Relaxed surfaces of Fe6Ga2Al (C2/m)

Miller indices refer to the conventional cell with roughly a = 4.5 Å, b = 13.0 Å, c = 4.3 Å, beta = 117.1°. A slab's termination, or an adsorbate's site, needn't be the most stable one. Unless it was free, the lattice is the bulk crystal's, which may come from another functional.

A (010) slab (2 Al, 12 Fe and 4 Ga atoms, net moment 30.5 μB), relaxed in r2SCAN:
18
Lattice="4.3169 0 0 -2.0898 3.9776 0 0 0 25.1199" pbc="T T F"
Ga -1.045 1.989 6.925
Fe 1.092 0.637 7.163
Fe 1.135 3.341 7.163
Fe 3.252 0.604 9.255
Al 1.114 1.989 9.315
Fe -1.025 3.374 9.255
Ga -1.045 1.989 11.362
Fe 1.103 0.624 11.493
Fe 1.124 3.353 11.493
Fe 2.169 1.365 13.627
Fe 0.058 2.613 13.627
Ga 0 0 13.758
Al 2.158 0 15.805
Fe 0.02 1.385 15.865
Fe 2.207 2.593 15.865
Fe 2.18 1.352 17.957
Fe 0.047 2.626 17.957
Ga 0 0 18.195

A (11-2) slab (5 Al, 30 Fe and 10 Ga atoms, net moment 78.3 μB), relaxed in r2SCAN:
45
Lattice="6.9369 0 0 -2.26 7.6286 0 0 0 23.4024" pbc="T T F"
Ga 3.517 3.135 7.069
Fe 4.18 0.586 7.159
Fe 2.659 5.678 7.194
Al 4.465 7.496 7.319
Fe 5.905 2.345 7.504
Fe 5.119 4.998 7.526
Ga 0.576 4.246 7.587
Fe 1.46 1.783 7.798
Fe 0.006 6.805 7.804
Fe 3.453 1.617 9.205
Fe 2.658 4.278 9.224
Ga 2.066 6.81 9.337
Fe 5.925 1.083 9.562
Al 5.143 3.532 9.623
Fe 4.448 6.009 9.57
Ga 1.347 0.303 9.906
Fe 0.724 2.855 9.869
Fe -0.051 5.442 9.887
Fe 3.467 0.314 11.397
Ga 2.848 2.842 11.374
Fe 1.989 5.293 11.365
Fe 5.233 2.052 11.692
Fe 4.43 4.766 11.71
Al 3.702 7.223 11.701
Fe 0.737 1.524 12.037
Ga -0.122 3.976 12.028
Fe -0.741 6.503 12.005
Fe 2.778 1.375 13.515
Fe 2.002 3.963 13.534
Ga 1.379 6.514 13.496
Fe 5.215 0.808 13.833
Al 4.521 3.286 13.779
Fe 3.738 5.734 13.84
Ga 0.66 0.008 14.065
Fe 0.068 2.54 14.178
Fe -0.726 5.201 14.197
Fe 2.721 0.013 15.599
Fe 1.267 5.035 15.604
Ga 2.151 2.571 15.816
Fe 4.544 1.82 15.876
Fe 3.758 4.472 15.899
Al 2.938 6.95 16.083
Fe 0.068 1.14 16.209
Fe -1.454 6.231 16.243
Ga -0.791 3.683 16.333
